Relaxed structures: Pm-3m Ba3SnO(110) on P6/mmm ZrB2(0001)

2 cells of Ba3SnO(110) on 10 of ZrB2(0001), with [001] along [1-100]; the film is strained by +2.9% and +0.8% in the plane and −0.9% along its normal. The learned potential PET-MAD placed the film on the substrate, for up to three pairs of terminations. DFT then relaxed up to 6 Å on each side of the interface, with the rest of the substrate held and the rest of the film rigid, and the same atoms of each slab alone.

The interface (80 B, 18 Ba, 6 O, 6 Sn and 40 Zr atoms), relaxed in r2SCAN+rVV10:
150
Lattice="0 5.4812 0 -15.8228 0 0 0 0 38.4" pbc="T T F"
Zr -12.661 0.001 6.513
Zr -9.497 0.001 6.513
Zr -6.332 0.001 6.513
Zr -3.167 0.001 6.513
Zr -0.003 0.001 6.513
Zr -14.243 2.741 6.513
Zr -11.079 2.741 6.513
Zr -7.914 2.741 6.513
Zr -4.75 2.741 6.513
Zr -1.585 2.741 6.513
B -14.242 0.912 8.218
B -11.078 0.912 8.218
B -7.913 0.912 8.218
B -4.748 0.912 8.218
B -1.584 0.912 8.218
B -12.66 1.824 8.217
B -9.496 1.824 8.217
B -6.331 1.824 8.217
B -3.167 1.824 8.217
B -0.002 1.824 8.217
B -12.66 3.652 8.218
B -9.495 3.652 8.218
B -6.331 3.652 8.218
B -3.166 3.652 8.218
B -0.002 3.652 8.218
B -14.243 4.565 8.217
B -11.078 4.565 8.217
B -7.913 4.565 8.217
B -4.749 4.565 8.217
B -1.584 4.565 8.217
Zr -14.242 2.74 10.027
Zr -11.078 2.74 10.027
Zr -7.913 2.74 10.027
Zr -4.748 2.74 10.027
Zr -1.584 2.74 10.027
Zr -12.66 5.48 10.027
Zr -9.495 5.48 10.027
Zr -6.331 5.48 10.027
Zr -3.166 5.48 10.027
Zr -0.002 5.48 10.027
B -14.241 0.913 11.783
B -11.076 0.913 11.783
B -7.911 0.913 11.783
B -4.747 0.913 11.783
B -1.582 0.913 11.783
B -12.658 1.827 11.783
B -9.494 1.827 11.783
B -6.329 1.827 11.783
B -3.165 1.827 11.783
B 0 1.827 11.783
B -12.658 3.654 11.783
B -9.494 3.654 11.783
B -6.329 3.654 11.783
B -3.165 3.654 11.783
B 0 3.654 11.783
B -14.241 4.568 11.783
B -11.076 4.568 11.783
B -7.911 4.568 11.783
B -4.747 4.568 11.783
B -1.582 4.568 11.783
Zr -12.658 0 13.556
Zr -9.494 0 13.556
Zr -6.329 0 13.556
Zr -3.165 0 13.556
Zr 0 0 13.556
Zr -14.241 2.741 13.556
Zr -11.076 2.741 13.556
Zr -7.911 2.741 13.556
Zr -4.747 2.741 13.556
Zr -1.582 2.741 13.556
B -14.242 0.916 15.332
B -11.079 0.916 15.326
B -7.91 0.913 15.322
B -4.745 0.915 15.332
B -1.583 0.914 15.333
B -12.661 1.828 15.326
B -9.495 1.828 15.322
B -6.325 1.827 15.327
B -3.165 1.828 15.332
B -0.001 1.829 15.332
B -12.661 3.656 15.327
B -9.495 3.655 15.321
B -6.325 3.654 15.326
B -3.165 3.654 15.332
B 0 3.655 15.332
B -14.242 4.568 15.332
B -11.079 4.568 15.325
B -7.911 4.568 15.322
B -4.745 4.566 15.332
B -1.583 4.568 15.333
Zr -15.82 0.002 17.127
Zr -12.659 0.004 17.106
Zr -9.496 0 17.108
Zr -6.324 -0.001 17.112
Zr -3.166 0.001 17.119
Zr -14.239 2.744 17.135
Zr -11.081 2.744 17.112
Zr -7.91 2.74 17.094
Zr -4.748 2.741 17.131
Zr -1.586 2.741 17.123
B -9.495 1.828 18.75
B -14.23 0.913 18.833
B -11.075 0.915 18.787
B -7.911 0.916 18.771
B -4.753 0.908 18.805
B -1.587 0.914 18.823
B -15.819 1.826 18.761
B -12.651 1.824 18.802
B -6.338 1.825 18.807
B -3.167 1.823 18.839
B -15.821 3.661 18.763
B -12.649 3.67 18.82
B -9.493 3.656 18.758
B -6.339 3.656 18.811
B -3.166 3.661 18.841
B -14.23 4.578 18.835
B -11.078 4.575 18.8
B -7.912 4.563 18.785
B -4.752 4.574 18.804
B -1.587 4.569 18.831
Ba -8.125 2.673 21.173
Ba -1.234 2.7 21.263
Ba -12.307 0.274 21.487
Ba -3.973 0.091 21.65
O -3.509 2.377 22.861
O -11.674 2.212 23.019
Sn -15.755 5.37 23.211
Sn -7.473 5.356 23.281
Ba -9.852 2.473 24.547
Ba -13.558 2.624 24.547
Ba -5.507 2.594 24.59
Ba -1.892 2.532 24.718
O -15.452 2.544 26.714
O -7.541 2.544 26.714
Ba -15.455 5.284 26.715
Sn -11.501 5.282 26.717
Ba -7.544 5.284 26.715
Sn -3.59 5.282 26.717
Ba -9.754 2.545 28.375
Ba -1.842 2.545 28.375
Ba -13.714 2.54 28.849
Ba -5.802 2.54 28.849
Sn -15.599 5.281 30.357
Sn -7.687 5.281 30.357
O -11.101 2.54 30.54
O -3.19 2.54 30.54
Ba -11.585 5.285 30.542
Ba -3.674 5.285 30.542
Ba -9.073 2.541 32.006
Ba -1.162 2.541 32.006

The strained slab of Pm-3m Ba3SnO(110) alone (18 Ba, 6 O and 6 Sn atoms), relaxed in r2SCAN+rVV10:
30
Lattice="0 5.4812 0 -15.8228 0 0 0 0 24" pbc="T T F"
Ba -8.992 2.603 6.659
Ba -1.058 2.65 6.656
O -11.056 2.562 8.085
O -3.125 2.739 8.073
Ba -3.757 5.292 8.095
Ba -11.671 5.385 8.104
Sn -7.696 5.344 8.413
Sn -15.596 5.381 8.413
Ba -13.688 2.629 10.085
Ba -5.784 2.602 10.089
Ba -9.737 2.622 10.224
Ba -1.82 2.598 10.22
O -15.512 2.616 12.036
O -7.601 2.616 12.036
Ba -15.515 5.356 12.036
Sn -11.561 5.355 12.038
Ba -7.604 5.356 12.036
Sn -3.65 5.355 12.038
Ba -9.814 2.618 13.697
Ba -1.902 2.618 13.697
Ba -13.774 2.613 14.171
Ba -5.862 2.613 14.171
Sn -15.659 5.354 15.679
Sn -7.747 5.354 15.679
O -11.162 2.613 15.861
O -3.25 2.613 15.861
Ba -11.645 5.358 15.864
Ba -3.734 5.358 15.864
Ba -9.133 2.614 17.328
Ba -1.222 2.614 17.328

The interface (80 B, 18 Ba, 6 O, 6 Sn and 40 Zr atoms), relaxed in r2SCAN+rVV10:
150
Lattice="0 5.4812 0 -15.8228 0 0 0 0 40.32" pbc="T T F"
B -14.241 0.911 7.048
B -11.076 0.911 7.048
B -7.912 0.911 7.048
B -4.747 0.911 7.048
B -1.583 0.911 7.048
B -15.821 1.825 7.048
B -12.656 1.825 7.048
B -9.492 1.825 7.048
B -6.327 1.825 7.048
B -3.162 1.825 7.048
B -12.659 3.652 7.048
B -9.494 3.652 7.048
B -6.33 3.652 7.048
B -3.165 3.652 7.048
B -0.001 3.652 7.048
B -14.238 4.566 7.048
B -11.074 4.566 7.048
B -7.909 4.566 7.048
B -4.745 4.566 7.048
B -1.58 4.566 7.048
Zr -14.241 2.739 8.682
Zr -11.076 2.739 8.682
Zr -7.912 2.739 8.682
Zr -4.747 2.739 8.682
Zr -1.583 2.739 8.682
Zr -12.659 5.479 8.682
Zr -9.494 5.479 8.682
Zr -6.33 5.479 8.682
Zr -3.165 5.479 8.682
Zr -0.001 5.479 8.682
B -14.241 0.913 10.47
B -11.076 0.913 10.47
B -7.911 0.913 10.47
B -4.747 0.913 10.47
B -1.582 0.913 10.47
B -12.658 1.826 10.471
B -9.494 1.826 10.471
B -6.329 1.826 10.471
B -3.165 1.826 10.471
B 0 1.826 10.471
B -12.658 3.653 10.47
B -9.494 3.653 10.47
B -6.329 3.653 10.47
B -3.165 3.653 10.47
B 0 3.653 10.47
B -14.241 4.566 10.471
B -11.076 4.566 10.471
B -7.912 4.566 10.471
B -4.747 4.566 10.471
B -1.582 4.566 10.471
Zr -12.658 0 12.235
Zr -9.494 0 12.235
Zr -6.329 0 12.235
Zr -3.165 0 12.235
Zr 0 0 12.235
Zr -14.241 2.741 12.235
Zr -11.076 2.741 12.235
Zr -7.911 2.741 12.235
Zr -4.747 2.741 12.235
Zr -1.582 2.741 12.235
B -14.241 0.913 14.008
B -11.076 0.913 14.008
B -7.911 0.913 14.008
B -4.747 0.913 14.008
B -1.582 0.913 14.008
B -12.658 1.827 14.008
B -9.494 1.827 14.008
B -6.329 1.827 14.008
B -3.165 1.827 14.008
B 0 1.827 14.008
B -12.658 3.654 14.008
B -9.494 3.654 14.008
B -6.329 3.654 14.008
B -3.165 3.654 14.008
B 0 3.654 14.008
B -14.241 4.568 14.008
B -11.076 4.568 14.008
B -7.911 4.568 14.008
B -4.747 4.568 14.008
B -1.582 4.568 14.008
Zr -12.66 0 15.776
Zr -9.491 0 15.778
Zr -6.331 0 15.783
Zr 0.001 0 15.78
Zr -14.243 2.741 15.779
Zr -11.075 2.742 15.774
Zr -7.911 2.741 15.78
Zr -4.748 2.741 15.779
Zr -1.581 2.741 15.778
Zr -3.165 5.48 15.777
B -11.073 0.912 17.545
B -12.664 1.825 17.545
B -3.165 1.825 17.549
B -12.665 3.657 17.546
B -11.074 4.571 17.547
B -14.245 0.914 17.558
B -7.913 0.914 17.566
B -4.748 0.914 17.553
B -1.578 0.912 17.555
B -15.819 1.826 17.561
B -9.488 1.823 17.553
B -6.334 1.827 17.562
B -15.819 3.656 17.561
B -9.487 3.657 17.555
B -6.334 3.653 17.565
B -3.165 3.656 17.551
B -14.246 4.568 17.561
B -7.913 4.569 17.568
B -4.748 4.566 17.555
B -1.578 4.571 17.556
Zr -12.652 -0.001 19.245
Zr -11.087 2.743 19.196
Zr -1.585 2.742 19.23
Zr -9.507 0.001 19.294
Zr -6.315 0.003 19.261
Zr -0.002 0.004 19.287
Zr -14.222 2.736 19.281
Zr -7.923 2.738 19.285
Zr -4.74 2.739 19.253
Zr -3.171 5.479 19.254
Ba -10.724 1.838 22.544
Ba -2.852 1.83 22.576
Ba -13.573 4.443 23.283
Ba -5.662 4.458 23.319
O -13.002 2.067 24.04
O -5.086 2.05 24.049
Sn -9.309 4.61 24.224
Sn -1.426 4.577 24.235
Ba -15.143 1.84 25.736
Ba -7.229 1.85 25.747
Ba -11.394 1.916 25.939
Ba -3.483 1.905 25.961
O -9.156 1.887 27.804
O -1.244 1.887 27.804
Sn -13.116 4.625 27.807
Ba -9.159 4.627 27.805
Sn -5.205 4.625 27.807
Ba -1.247 4.627 27.805
Ba -11.369 1.888 29.466
Ba -3.457 1.888 29.466
Ba -15.329 1.883 29.94
Ba -7.417 1.883 29.94
Sn -9.303 4.624 31.447
Sn -1.391 4.624 31.447
O -12.716 1.883 31.63
O -4.805 1.883 31.63
Ba -13.2 4.628 31.633
Ba -5.289 4.628 31.633
Ba -10.688 1.884 33.097
Ba -2.777 1.884 33.097
